Relaxed structures: F-43m GaSb(110) on Pm-3m Ca3SnO(110)

4 cells of GaSb(110) on 3 of Ca3SnO(110), with [1-10] along [1-11]; the film is strained by −3.6% and −3.6% in the plane and +2.5% along its normal. The learned potential PET-MAD placed the film on the substrate, for up to three pairs of terminations. DFT then relaxed up to 6 Å on each side of the interface, with the rest of the substrate held and the rest of the film rigid, and the same atoms of each slab alone.

The interface (63 Ca, 44 Ga, 21 O, 44 Sb and 21 Sn atoms), relaxed in r2SCAN+rVV10:
193
Lattice="4.8088 6.8006 0 -9.6175 6.8006 0 0 0 60.48" pbc="T T F"
Ca -7.22 5.445 6.546
Ca -2.411 5.445 6.546
Ca 2.397 5.445 6.546
Ca -0.003 3.309 7.856
O -2.411 3.603 7.9
O 2.398 3.603 7.9
Ca -4.812 10.11 7.856
Ca -0.003 10.11 7.856
O -2.411 10.403 7.9
Sn -4.813 6.731 7.952
Sn -0.004 6.731 7.952
Sn -4.813 13.532 7.952
Ca -7.214 8.42 9.388
Ca -2.405 8.42 9.388
Ca 2.404 8.42 9.388
Ca -2.405 5.021 9.73
Ca 2.404 5.021 9.73
Ca -2.405 11.822 9.73
Ca -0.001 0.031 11.293
Sn -0.003 3.364 11.31
O -7.216 6.799 11.323
Ca -4.81 6.832 11.293
O -2.407 6.799 11.323
Ca -0.001 6.832 11.293
O 2.401 6.799 11.323
Sn -4.811 10.164 11.31
Sn -0.003 10.164 11.31
Ca -2.404 1.7 12.982
Ca -7.213 5.1 12.982
Ca -2.404 5.101 12.982
Ca 2.404 5.1 12.982
Ca -7.213 8.501 12.982
Ca -2.404 8.501 12.982
Sn 0 0 14.682
Ca -4.809 3.4 14.682
O -2.404 3.4 14.682
Ca 0 3.4 14.682
O 2.404 3.4 14.682
Sn -4.809 6.801 14.682
Sn 0 6.801 14.682
Ca -4.809 10.201 14.682
O -2.404 10.201 14.682
Ca -2.404 1.7 16.382
Ca -7.213 5.1 16.382
Ca -2.404 5.101 16.382
Ca 2.404 5.1 16.382
Ca -7.213 8.501 16.382
Ca -2.404 8.501 16.382
Ca 0 0 18.082
Sn -4.809 3.4 18.082
Sn 0 3.4 18.082
O -7.213 6.801 18.082
Ca -4.809 6.801 18.082
O -2.404 6.801 18.082
Ca 0 6.801 18.082
O 2.404 6.801 18.082
Sn -4.809 10.201 18.082
Ca -2.404 1.7 19.782
Ca -7.213 5.101 19.782
Ca -2.404 5.101 19.782
Ca 2.404 5.1 19.782
Ca -7.213 8.501 19.782
Ca -2.404 8.501 19.782
Sn 0 0 21.482
Ca -4.809 3.4 21.482
O -2.404 3.4 21.482
Ca 0 3.4 21.482
O 2.404 3.4 21.482
Sn -4.809 6.801 21.482
Sn 0 6.801 21.482
Ca -4.809 10.201 21.482
O -2.404 10.201 21.482
Ca -2.404 1.7 23.183
Ca -7.213 5.1 23.183
Ca -2.404 5.101 23.183
Ca 2.404 5.1 23.183
Ca -7.213 8.501 23.183
Ca -2.404 8.501 23.183
Sn -4.776 3.384 24.799
Sn -0.011 3.358 24.839
Ca -0.017 6.775 24.828
O 2.366 6.766 24.842
Sn -4.813 10.231 24.825
O -7.244 6.801 24.863
O -2.364 6.814 24.864
Ca 4.774 6.785 24.885
Ca -4.762 6.911 24.875
Ca -2.233 11.774 26.386
Ca -2.37 5.022 26.617
Ca 2.256 4.998 26.612
Ca 2.327 8.433 26.607
Ca -7.334 8.416 26.803
Ca -2.178 8.529 26.804
O -2.365 3.308 27.955
Sn -4.725 6.646 28.036
O -2.504 10.399 28.048
Ca -4.723 10.059 28.08
O -7.173 10.198 28.097
Sn -0.041 6.696 28.42
Sn 4.481 6.688 28.388
Ca -0.238 3.276 28.629
Ca -4.336 3.246 28.934
Ca -7.321 5.354 29.592
Ca 2.823 4.327 30.083
Sb -5.513 7.972 30.427
Ca -2.571 6.556 30.546
Ga 0.648 6.333 31.111
Sb 3.154 7.418 31.139
Ga -4.046 10.146 31.245
Ga -2.28 3.329 31.342
Sb -1.332 10.269 31.586
Sb 0.38 3.662 31.671
Ga -5.47 6.045 32.304
Ga 4.256 6.324 33.442
Sb -0.755 6.888 33.492
Sb -5.312 10.482 33.571
Ga 1.838 2.816 33.679
Ga -3.347 5.991 33.7
Sb -7.617 7.003 33.652
Sb -2.959 3.418 33.901
Ga -0.614 9.447 33.935
Ga 0.52 6.17 35.812
Sb 3.051 6.927 35.81
Sb 0.695 3.584 35.924
Ga -6.639 6.237 35.947
Ga -4.279 9.648 35.884
Ga -1.718 2.696 36.033
Sb -4.172 7.045 35.953
Sb -1.828 10.442 35.993
Ga 1.778 2.784 38.14
Sb -2.982 3.599 38.14
Ga -3.031 6.185 38.14
Ga 4.182 6.185 38.14
Sb -7.791 6.999 38.14
Sb -0.578 6.999 38.14
Ga -0.627 9.585 38.14
Sb -5.386 10.399 38.14
Ga -1.829 2.784 40.355
Sb 0.624 3.599 40.354
Ga -6.638 6.185 40.355
Ga 0.576 6.185 40.355
Sb -4.184 6.999 40.354
Sb 3.029 6.999 40.354
Ga -4.233 9.585 40.355
Sb -1.78 10.399 40.354
Ga 1.778 2.784 42.569
Sb -2.982 3.599 42.568
Ga -3.031 6.185 42.569
Ga 4.182 6.185 42.569
Sb -7.791 6.999 42.568
Sb -0.578 6.999 42.568
Ga -0.627 9.585 42.569
Sb -5.386 10.399 42.568
Ga -1.829 2.784 44.783
Sb 0.624 3.599 44.782
Ga -6.638 6.185 44.783
Ga 0.576 6.185 44.783
Sb -4.184 6.999 44.782
Sb 3.029 6.999 44.782
Ga -4.233 9.585 44.783
Sb -1.78 10.399 44.782
Ga 1.778 2.784 46.997
Sb -2.982 3.599 46.997
Ga -3.031 6.185 46.997
Ga 4.182 6.185 46.997
Sb -7.791 6.999 46.997
Sb -0.578 6.999 46.997
Ga -0.627 9.585 46.997
Sb -5.386 10.399 46.997
Ga -1.814 2.775 49.182
Sb 0.646 3.586 49.237
Ga -6.622 6.176 49.182
Ga 0.591 6.175 49.182
Sb -4.162 6.986 49.237
Sb 3.051 6.986 49.237
Ga -4.218 9.576 49.182
Sb -1.758 10.386 49.237
Sb -2.984 3.602 51.372
Sb -7.793 7.002 51.372
Sb -0.58 7.002 51.372
Sb -5.389 10.402 51.372
Ga 1.754 2.802 51.536
Ga -3.055 6.202 51.536
Ga 4.158 6.202 51.536
Ga -0.65 9.602 51.536
Ga -1.437 2.499 53.137
Ga -6.246 5.899 53.137
Ga 0.967 5.899 53.137
Ga -3.841 9.3 53.137
Sb 0.826 3.45 53.95
Sb -3.983 6.851 53.95
Sb 3.23 6.851 53.95
Sb -1.579 10.251 53.95

The strained slab of F-43m GaSb(110) alone (44 Ga and 44 Sb atoms), relaxed in r2SCAN+rVV10:
88
Lattice="4.8088 6.8006 0 -9.6175 6.8006 0 0 0 35.84" pbc="T T F"
Sb 0.783 3.473 6.522
Sb -4.026 6.874 6.522
Sb 3.188 6.873 6.522
Sb -1.621 10.274 6.523
Ga -1.484 2.526 7.339
Ga -6.293 5.926 7.339
Ga 0.92 5.926 7.339
Ga -3.889 9.327 7.34
Ga 1.704 2.824 8.945
Ga -3.105 6.224 8.944
Ga 4.109 6.225 8.945
Ga -0.7 9.625 8.945
Sb -3.032 3.623 9.115
Sb -7.841 7.023 9.115
Sb -0.628 7.023 9.114
Sb -5.437 10.424 9.115
Sb 0.603 3.603 11.24
Sb -4.206 7.004 11.24
Sb 3.006 7.004 11.24
Sb -1.802 10.404 11.24
Ga -1.858 2.793 11.312
Ga -6.666 6.193 11.312
Ga 0.546 6.193 11.312
Ga -4.262 9.593 11.312
Ga 1.731 2.806 13.493
Sb -3.028 3.62 13.493
Ga -3.077 6.206 13.493
Ga 4.136 6.206 13.493
Sb -7.837 7.021 13.493
Sb -0.624 7.021 13.493
Ga -0.673 9.606 13.493
Sb -5.433 10.421 13.493
Ga -1.875 2.806 15.707
Sb 0.578 3.62 15.707
Ga -6.684 6.206 15.707
Ga 0.529 6.206 15.707
Sb -4.231 7.021 15.707
Sb 2.982 7.021 15.707
Ga -4.28 9.607 15.707
Sb -1.826 10.421 15.707
Ga 1.731 2.806 17.922
Sb -3.028 3.62 17.921
Ga -3.077 6.206 17.922
Ga 4.136 6.206 17.922
Sb -7.837 7.021 17.921
Sb -0.624 7.021 17.921
Ga -0.673 9.606 17.922
Sb -5.433 10.421 17.921
Ga -1.875 2.806 20.136
Sb 0.578 3.62 20.135
Ga -6.684 6.206 20.136
Ga 0.529 6.206 20.136
Sb -4.231 7.021 20.135
Sb 2.982 7.021 20.135
Ga -4.28 9.607 20.136
Sb -1.826 10.421 20.135
Ga 1.731 2.806 22.35
Sb -3.028 3.62 22.349
Ga -3.077 6.206 22.35
Ga 4.136 6.206 22.35
Sb -7.837 7.021 22.349
Sb -0.624 7.021 22.349
Ga -0.673 9.606 22.35
Sb -5.433 10.421 22.349
Ga -1.86 2.797 24.534
Ga -6.669 6.197 24.534
Ga 0.544 6.197 24.534
Ga -4.264 9.597 24.534
Sb 0.6 3.607 24.59
Sb -4.209 7.007 24.59
Sb 3.004 7.007 24.59
Sb -1.804 10.408 24.59
Sb -3.031 3.623 26.725
Sb -7.839 7.024 26.725
Sb -0.626 7.023 26.725
Sb -5.435 10.424 26.725
Ga 1.707 2.823 26.889
Ga -3.101 6.224 26.889
Ga 4.112 6.224 26.889
Ga -0.697 9.624 26.889
Ga -1.483 2.521 28.49
Ga -6.292 5.921 28.49
Ga 0.921 5.921 28.49
Ga -3.888 9.321 28.49
Sb 0.779 3.472 29.303
Sb -4.03 6.872 29.303
Sb 3.183 6.872 29.303
Sb -1.625 10.273 29.303
